Relaxed structures from a DFT study of MoO(NH3)Cl2 adsorbed on Mo/N-terminated β-Mo2N(001)

They can include metastable forms and reference structures, such as a clean host or a free molecule. Learned potentials proposed many of the starting structures, and made any amorphous part.

A slab (Cl2H3Mo73N37O), relaxed in rev-vdW-DF2 with the first 72 atoms held:
116
Lattice="12.0037 0 0 -3.0009 9.0027 0 0 0 27.5" pbc="T T F"
Mo 1.511 1.5 6
Mo 7.512 1.5 6
Mo -1.49 4.501 6
Mo 4.511 4.501 6
Mo 1.51 7.502 6
Mo 7.512 7.502 6
N 0.01 0 6.094
N 6.012 0 6.094
N 3.011 3.001 6.094
N 9.013 3.001 6.094
N 0.01 6.002 6.094
N 6.012 6.002 6.094
Mo 4.511 1.5 6.189
Mo 10.513 1.5 6.189
Mo 1.511 4.501 6.189
Mo 7.512 4.501 6.189
Mo -1.49 7.502 6.189
Mo 4.511 7.502 6.189
Mo 3.011 0 7.997
Mo 9.013 0 7.997
Mo 0.01 3.001 7.997
Mo 6.012 3.001 7.997
Mo 3.011 6.002 7.997
Mo 9.013 6.002 7.997
N 1.511 1.5 8.091
N 7.512 1.5 8.091
N -1.49 4.501 8.091
N 4.511 4.501 8.091
N 1.51 7.502 8.091
N 7.512 7.502 8.091
Mo 0.01 0 8.185
Mo 6.012 0 8.185
Mo 3.011 3.001 8.185
Mo 9.013 3.001 8.185
Mo 0.01 6.002 8.185
Mo 6.012 6.002 8.185
Mo 4.511 1.5 9.993
Mo 10.513 1.5 9.993
Mo 1.511 4.501 9.993
Mo 7.512 4.501 9.993
Mo -1.49 7.502 9.993
Mo 4.511 7.502 9.993
N 3.011 0 10.088
N 9.013 0 10.088
N 0.01 3.001 10.088
N 6.012 3.001 10.088
N 3.011 6.002 10.088
N 9.013 6.002 10.088
Mo 1.511 1.5 10.182
Mo 7.512 1.5 10.182
Mo -1.49 4.501 10.182
Mo 4.511 4.501 10.182
Mo 1.51 7.502 10.182
Mo 7.512 7.502 10.182
Mo 0.01 0 11.99
Mo 6.012 0 11.99
Mo 3.011 3.001 11.99
Mo 9.013 3.001 11.99
Mo 0.01 6.002 11.99
Mo 6.012 6.002 11.99
N 4.511 1.5 12.084
N 10.513 1.5 12.084
N 1.511 4.501 12.084
N 7.512 4.501 12.084
N -1.49 7.502 12.084
N 4.511 7.502 12.084
Mo 3.011 0 12.178
Mo 9.013 0 12.178
Mo 0.01 3.001 12.178
Mo 6.012 3.001 12.178
Mo 3.011 6.002 12.178
Mo 9.013 6.002 12.178
N 9.019 2.998 14.021
Mo -1.473 4.474 14.049
N 0.012 6.001 14.049
N 6.013 6.011 14.03
N 5.995 0.012 14.055
Mo 7.517 1.533 14.143
N 3.018 3.003 14.06
Mo 4.542 4.514 14.148
Mo 7.489 7.507 14.094
N -2.975 8.993 14.05
Mo 1.525 1.489 14.166
Mo 1.491 7.508 14.168
Mo -1.428 7.562 14.235
Mo 4.49 1.491 14.267
Mo 10.505 1.487 14.256
Mo 1.508 4.498 14.261
Mo 7.5 4.471 14.269
Mo 4.507 7.531 14.253
Mo 0.019 0.046 16.044
Mo 0.009 3.015 15.962
Mo 2.986 5.996 15.968
Mo -0.007 8.996 15.982
Mo 3.021 8.97 16.043
Mo 6.015 8.997 15.966
Mo 2.96 3.012 16.054
Mo 6.013 3.026 16.104
Mo 0.05 6.032 16.051
Mo 6.031 5.981 16.101
Mo 8.968 2.982 16.153
N -1.437 4.502 16.166
N 4.448 4.524 16.249
Mo 8.942 5.918 16.16
N 7.525 7.569 16.212
N 7.501 1.446 16.268
N 1.52 1.503 16.359
N 1.509 7.529 16.361
Mo 7.781 4.69 17.918
O 8.96 3.23 18.097
Cl 5.775 2.815 18.533
Cl 6.004 6.282 18.564
N 8.481 5.066 20.041
H 9.242 4.398 20.194
H 8.834 6.015 20.183
H 7.743 4.891 20.729

A slab (Cl2H3Mo73N37O), relaxed in rev-vdW-DF2 with the first 72 atoms held:
116
Lattice="12.0037 0 0 -3.0009 9.0027 0 0 0 27.5" pbc="T T F"
Mo 1.511 1.5 6
Mo 7.512 1.5 6
Mo -1.49 4.501 6
Mo 4.511 4.501 6
Mo 1.51 7.502 6
Mo 7.512 7.502 6
N 0.01 0 6.094
N 6.012 0 6.094
N 3.011 3.001 6.094
N 9.013 3.001 6.094
N 0.01 6.002 6.094
N 6.012 6.002 6.094
Mo 4.511 1.5 6.189
Mo 10.513 1.5 6.189
Mo 1.511 4.501 6.189
Mo 7.512 4.501 6.189
Mo -1.49 7.502 6.189
Mo 4.511 7.502 6.189
Mo 3.011 0 7.997
Mo 9.013 0 7.997
Mo 0.01 3.001 7.997
Mo 6.012 3.001 7.997
Mo 3.011 6.002 7.997
Mo 9.013 6.002 7.997
N 1.511 1.5 8.091
N 7.512 1.5 8.091
N -1.49 4.501 8.091
N 4.511 4.501 8.091
N 1.51 7.502 8.091
N 7.512 7.502 8.091
Mo 0.01 0 8.185
Mo 6.012 0 8.185
Mo 3.011 3.001 8.185
Mo 9.013 3.001 8.185
Mo 0.01 6.002 8.185
Mo 6.012 6.002 8.185
Mo 4.511 1.5 9.993
Mo 10.513 1.5 9.993
Mo 1.511 4.501 9.993
Mo 7.512 4.501 9.993
Mo -1.49 7.502 9.993
Mo 4.511 7.502 9.993
N 3.011 0 10.088
N 9.013 0 10.088
N 0.01 3.001 10.088
N 6.012 3.001 10.088
N 3.011 6.002 10.088
N 9.013 6.002 10.088
Mo 1.511 1.5 10.182
Mo 7.512 1.5 10.182
Mo -1.49 4.501 10.182
Mo 4.511 4.501 10.182
Mo 1.51 7.502 10.182
Mo 7.512 7.502 10.182
Mo 0.01 0 11.99
Mo 6.012 0 11.99
Mo 3.011 3.001 11.99
Mo 9.013 3.001 11.99
Mo 0.01 6.002 11.99
Mo 6.012 6.002 11.99
N 4.511 1.5 12.084
N 10.513 1.5 12.084
N 1.511 4.501 12.084
N 7.512 4.501 12.084
N -1.49 7.502 12.084
N 4.511 7.502 12.084
Mo 3.011 0 12.178
Mo 9.013 0 12.178
Mo 0.01 3.001 12.178
Mo 6.012 3.001 12.178
Mo 3.011 6.002 12.178
Mo 9.013 6.002 12.178
N 6.004 0.001 14.03
N 2.992 3.015 14.043
N 6.011 5.996 14.02
N 0.01 0.004 14.057
Mo 7.502 1.467 14.149
N 9.021 2.984 14.057
Mo 4.536 4.489 14.057
N 0.006 6.003 14.055
Mo 1.504 7.53 14.09
Mo 7.487 7.495 14.139
Mo 1.495 1.517 14.165
Mo 1.441 4.449 14.234
Mo -1.478 4.491 14.167
Mo 4.5 1.525 14.251
Mo 10.529 1.515 14.267
Mo 7.498 4.484 14.257
Mo -1.479 7.518 14.262
Mo 4.545 7.516 14.271
Mo 0.012 3.016 15.982
Mo 2.986 2.969 16.038
Mo 5.99 3.011 15.957
Mo 8.991 3.052 16.046
Mo 9.037 6.015 15.963
Mo -0.003 9.001 15.973
Mo -0.031 5.982 16.055
Mo -2.953 8.996 16.051
Mo 3.038 9.002 16.101
Mo 5.996 8.998 16.102
N 4.489 4.462 16.184
Mo 6.022 6.041 16.152
Mo 3.087 6.086 16.165
N 1.434 7.513 16.199
N 7.503 1.562 16.258
N 7.575 7.497 16.252
N 1.486 1.51 16.357
N 10.506 4.487 16.362
Mo 4.322 7.242 17.918
O 5.771 6.051 18.098
Cl 9.224 0.225 18.531
Cl 5.743 0.027 18.564
N 3.931 6.537 20.036
H 4.574 5.754 20.182
H 2.971 6.214 20.179
H 4.133 7.263 20.729

A slab (Cl2H3Mo73N37O), relaxed in rev-vdW-DF2 with the first 72 atoms held:
116
Lattice="12.0037 0 0 -3.0009 9.0027 0 0 0 27.5" pbc="T T F"
Mo 1.511 1.5 6
Mo 7.512 1.5 6
Mo -1.49 4.501 6
Mo 4.511 4.501 6
Mo 1.51 7.502 6
Mo 7.512 7.502 6
N 0.01 0 6.094
N 6.012 0 6.094
N 3.011 3.001 6.094
N 9.013 3.001 6.094
N 0.01 6.002 6.094
N 6.012 6.002 6.094
Mo 4.511 1.5 6.189
Mo 10.513 1.5 6.189
Mo 1.511 4.501 6.189
Mo 7.512 4.501 6.189
Mo -1.49 7.502 6.189
Mo 4.511 7.502 6.189
Mo 3.011 0 7.997
Mo 9.013 0 7.997
Mo 0.01 3.001 7.997
Mo 6.012 3.001 7.997
Mo 3.011 6.002 7.997
Mo 9.013 6.002 7.997
N 1.511 1.5 8.091
N 7.512 1.5 8.091
N -1.49 4.501 8.091
N 4.511 4.501 8.091
N 1.51 7.502 8.091
N 7.512 7.502 8.091
Mo 0.01 0 8.185
Mo 6.012 0 8.185
Mo 3.011 3.001 8.185
Mo 9.013 3.001 8.185
Mo 0.01 6.002 8.185
Mo 6.012 6.002 8.185
Mo 4.511 1.5 9.993
Mo 10.513 1.5 9.993
Mo 1.511 4.501 9.993
Mo 7.512 4.501 9.993
Mo -1.49 7.502 9.993
Mo 4.511 7.502 9.993
N 3.011 0 10.088
N 9.013 0 10.088
N 0.01 3.001 10.088
N 6.012 3.001 10.088
N 3.011 6.002 10.088
N 9.013 6.002 10.088
Mo 1.511 1.5 10.182
Mo 7.512 1.5 10.182
Mo -1.49 4.501 10.182
Mo 4.511 4.501 10.182
Mo 1.51 7.502 10.182
Mo 7.512 7.502 10.182
Mo 0.01 0 11.99
Mo 6.012 0 11.99
Mo 3.011 3.001 11.99
Mo 9.013 3.001 11.99
Mo 0.01 6.002 11.99
Mo 6.012 6.002 11.99
N 4.511 1.5 12.084
N 10.513 1.5 12.084
N 1.511 4.501 12.084
N 7.512 4.501 12.084
N -1.49 7.502 12.084
N 4.511 7.502 12.084
Mo 3.011 0 12.178
Mo 9.013 0 12.178
Mo 0.01 3.001 12.178
Mo 6.012 3.001 12.178
Mo 3.011 6.002 12.178
Mo 9.013 6.002 12.178
N 3.003 3.002 14.031
N -0.009 6.016 14.043
N 3.01 8.997 14.021
N 0.005 0.001 14.055
Mo 1.504 1.529 14.09
Mo 7.487 1.494 14.139
N 9.012 3.005 14.057
Mo 4.502 4.468 14.148
N 6.02 5.985 14.057
Mo 1.535 7.489 14.055
Mo -1.506 4.518 14.165
Mo -1.56 7.449 14.234
Mo 7.524 7.492 14.167
Mo 4.545 1.515 14.271
Mo 10.524 1.516 14.262
Mo 1.5 4.526 14.251
Mo 7.528 4.516 14.268
Mo 4.497 7.484 14.257
Mo 9.037 0.013 15.963
Mo -0.003 2.999 15.974
Mo -0.015 5.969 16.038
Mo 2.989 6.011 15.957
Mo 9.015 6.017 15.981
Mo 5.99 6.054 16.046
Mo 3.037 2.999 16.102
Mo 5.996 2.996 16.101
Mo 9.05 2.993 16.051
Mo 8.972 8.983 16.055
Mo 6.022 0.04 16.153
Mo 3.087 0.083 16.164
N 1.433 1.512 16.199
N 1.488 7.463 16.182
N 7.575 1.496 16.253
N 4.502 4.563 16.258
N 10.489 4.511 16.357
N 7.505 7.488 16.363
Mo 4.318 1.235 17.919
O 5.769 0.047 18.098
Cl 6.222 3.224 18.529
Cl 2.741 3.026 18.565
N 3.899 0.505 20.023
H 2.94 0.169 20.139
H 1.545 8.728 20.172
H 4.077 1.222 20.731

A slab (Cl2H3Mo73N37O), relaxed in rev-vdW-DF2 with the first 72 atoms held:
116
Lattice="12.0037 0 0 -3.0009 9.0027 0 0 0 27.5" pbc="T T F"
Mo 1.511 1.5 6
Mo 7.512 1.5 6
Mo -1.49 4.501 6
Mo 4.511 4.501 6
Mo 1.51 7.502 6
Mo 7.512 7.502 6
N 0.01 0 6.094
N 6.012 0 6.094
N 3.011 3.001 6.094
N 9.013 3.001 6.094
N 0.01 6.002 6.094
N 6.012 6.002 6.094
Mo 4.511 1.5 6.189
Mo 10.513 1.5 6.189
Mo 1.511 4.501 6.189
Mo 7.512 4.501 6.189
Mo -1.49 7.502 6.189
Mo 4.511 7.502 6.189
Mo 3.011 0 7.997
Mo 9.013 0 7.997
Mo 0.01 3.001 7.997
Mo 6.012 3.001 7.997
Mo 3.011 6.002 7.997
Mo 9.013 6.002 7.997
N 1.511 1.5 8.091
N 7.512 1.5 8.091
N -1.49 4.501 8.091
N 4.511 4.501 8.091
N 1.51 7.502 8.091
N 7.512 7.502 8.091
Mo 0.01 0 8.185
Mo 6.012 0 8.185
Mo 3.011 3.001 8.185
Mo 9.013 3.001 8.185
Mo 0.01 6.002 8.185
Mo 6.012 6.002 8.185
Mo 4.511 1.5 9.993
Mo 10.513 1.5 9.993
Mo 1.511 4.501 9.993
Mo 7.512 4.501 9.993
Mo -1.49 7.502 9.993
Mo 4.511 7.502 9.993
N 3.011 0 10.088
N 9.013 0 10.088
N 0.01 3.001 10.088
N 6.012 3.001 10.088
N 3.011 6.002 10.088
N 9.013 6.002 10.088
Mo 1.511 1.5 10.182
Mo 7.512 1.5 10.182
Mo -1.49 4.501 10.182
Mo 4.511 4.501 10.182
Mo 1.51 7.502 10.182
Mo 7.512 7.502 10.182
Mo 0.01 0 11.99
Mo 6.012 0 11.99
Mo 3.011 3.001 11.99
Mo 9.013 3.001 11.99
Mo 0.01 6.002 11.99
Mo 6.012 6.002 11.99
N 4.511 1.5 12.084
N 10.513 1.5 12.084
N 1.511 4.501 12.084
N 7.512 4.501 12.084
N -1.49 7.502 12.084
N 4.511 7.502 12.084
Mo 3.011 0 12.178
Mo 9.013 0 12.178
Mo 0.01 3.001 12.178
Mo 6.012 3.001 12.178
Mo 3.011 6.002 12.178
Mo 9.013 6.002 12.178
N 0.02 0.001 14.045
N 9.037 2.983 14.036
N 6.004 0.01 14.051
Mo 7.484 1.496 14.113
N 3 3.026 14.057
N 0.018 6.007 14.055
N 6.028 5.996 14.072
Mo 7.535 7.48 14.072
Mo 1.495 1.511 14.157
Mo -1.48 4.503 14.161
Mo 4.52 4.531 14.165
Mo 7.523 4.483 14.243
Mo 1.522 7.527 14.158
Mo 4.511 7.506 14.241
Mo 4.519 1.527 14.25
Mo 10.566 1.553 14.252
Mo 1.466 4.467 14.258
Mo -1.469 7.517 14.253
Mo 0.084 0.016 16.039
Mo 3.009 0.001 15.984
Mo 0.011 3.001 15.983
Mo 3.021 2.955 16.044
Mo 6.001 2.98 15.958
Mo 9.018 3.032 16.026
Mo -0.032 6 16.046
Mo 2.996 5.989 16.048
Mo 8.933 5.961 16.01
Mo 6.025 8.993 16.025
Mo 5.965 6.002 16.129
N 7.494 1.562 16.241
N 7.562 7.547 16.153
Mo 3.111 8.91 16.156
N 4.498 4.443 16.281
N -1.481 4.486 16.333
N 1.439 7.523 16.272
N 1.516 1.521 16.36
Mo 4.498 7.641 17.858
O 5.874 8.879 18.006
Cl 7.528 5.268 18.081
Cl 2.917 5.918 18.536
N 4.398 8.111 20.084
H 5.075 8.868 20.219
H 3.472 8.433 20.376
H 4.66 7.319 20.678

A slab (Cl2H3Mo73N37O), relaxed in rev-vdW-DF2 with the first 72 atoms held:
116
Lattice="12.0037 0 0 -3.0009 9.0027 0 0 0 27.5" pbc="T T F"
Mo 1.511 1.5 6
Mo 7.512 1.5 6
Mo -1.49 4.501 6
Mo 4.511 4.501 6
Mo 1.51 7.502 6
Mo 7.512 7.502 6
N 0.01 0 6.094
N 6.012 0 6.094
N 3.011 3.001 6.094
N 9.013 3.001 6.094
N 0.01 6.002 6.094
N 6.012 6.002 6.094
Mo 4.511 1.5 6.189
Mo 10.513 1.5 6.189
Mo 1.511 4.501 6.189
Mo 7.512 4.501 6.189
Mo -1.49 7.502 6.189
Mo 4.511 7.502 6.189
Mo 3.011 0 7.997
Mo 9.013 0 7.997
Mo 0.01 3.001 7.997
Mo 6.012 3.001 7.997
Mo 3.011 6.002 7.997
Mo 9.013 6.002 7.997
N 1.511 1.5 8.091
N 7.512 1.5 8.091
N -1.49 4.501 8.091
N 4.511 4.501 8.091
N 1.51 7.502 8.091
N 7.512 7.502 8.091
Mo 0.01 0 8.185
Mo 6.012 0 8.185
Mo 3.011 3.001 8.185
Mo 9.013 3.001 8.185
Mo 0.01 6.002 8.185
Mo 6.012 6.002 8.185
Mo 4.511 1.5 9.993
Mo 10.513 1.5 9.993
Mo 1.511 4.501 9.993
Mo 7.512 4.501 9.993
Mo -1.49 7.502 9.993
Mo 4.511 7.502 9.993
N 3.011 0 10.088
N 9.013 0 10.088
N 0.01 3.001 10.088
N 6.012 3.001 10.088
N 3.011 6.002 10.088
N 9.013 6.002 10.088
Mo 1.511 1.5 10.182
Mo 7.512 1.5 10.182
Mo -1.49 4.501 10.182
Mo 4.511 4.501 10.182
Mo 1.51 7.502 10.182
Mo 7.512 7.502 10.182
Mo 0.01 0 11.99
Mo 6.012 0 11.99
Mo 3.011 3.001 11.99
Mo 9.013 3.001 11.99
Mo 0.01 6.002 11.99
Mo 6.012 6.002 11.99
N 4.511 1.5 12.084
N 10.513 1.5 12.084
N 1.511 4.501 12.084
N 7.512 4.501 12.084
N -1.49 7.502 12.084
N 4.511 7.502 12.084
Mo 3.011 0 12.178
Mo 9.013 0 12.178
Mo 0.01 3.001 12.178
Mo 6.012 3.001 12.178
Mo 3.011 6.002 12.178
Mo 9.013 6.002 12.178
N 3.016 2.995 14.028
N -0.003 0.015 14.05
Mo 1.507 1.536 14.145
N 9.015 3.003 14.054
Mo 4.485 4.498 14.145
N 0.002 6.013 14.056
N 6.011 5.997 14.053
N 3.021 8.99 14.053
Mo 7.513 1.5 14.161
Mo 10.48 1.474 14.249
Mo -1.48 4.515 14.153
Mo 1.529 4.484 14.247
Mo 1.501 7.487 14.158
Mo 7.501 7.511 14.153
Mo 4.506 1.488 14.267
Mo 7.518 4.5 14.259
Mo -1.484 7.509 14.254
Mo 4.547 7.529 14.252
Mo 6.011 0.03 16.041
Mo 9.008 0.006 15.972
Mo 6.017 3.006 15.975
Mo 8.981 2.994 16.048
Mo 6.067 6.011 16.047
Mo 9.01 6.014 15.989
Mo -2.981 8.941 16.043
Mo -0.003 8.997 15.979
Mo 0.011 3.029 16.081
Mo 0.118 5.904 16.092
Mo 2.994 5.99 16.08
Mo 2.956 3.039 16.173
N 4.567 4.503 16.246
N 1.486 1.458 16.253
N 10.444 4.537 16.268
N 1.49 7.559 16.282
N 7.514 1.492 16.355
N 7.499 7.521 16.352
O 2.822 3.177 18.138
Mo 1.517 4.484 18.15
Cl -0.237 2.884 18.562
Cl 3.139 6.221 18.563
H -0.84 5.705 19.155
H 0.354 6.848 19.212
N 0.152 5.854 19.377
H 0.277 5.673 20.381
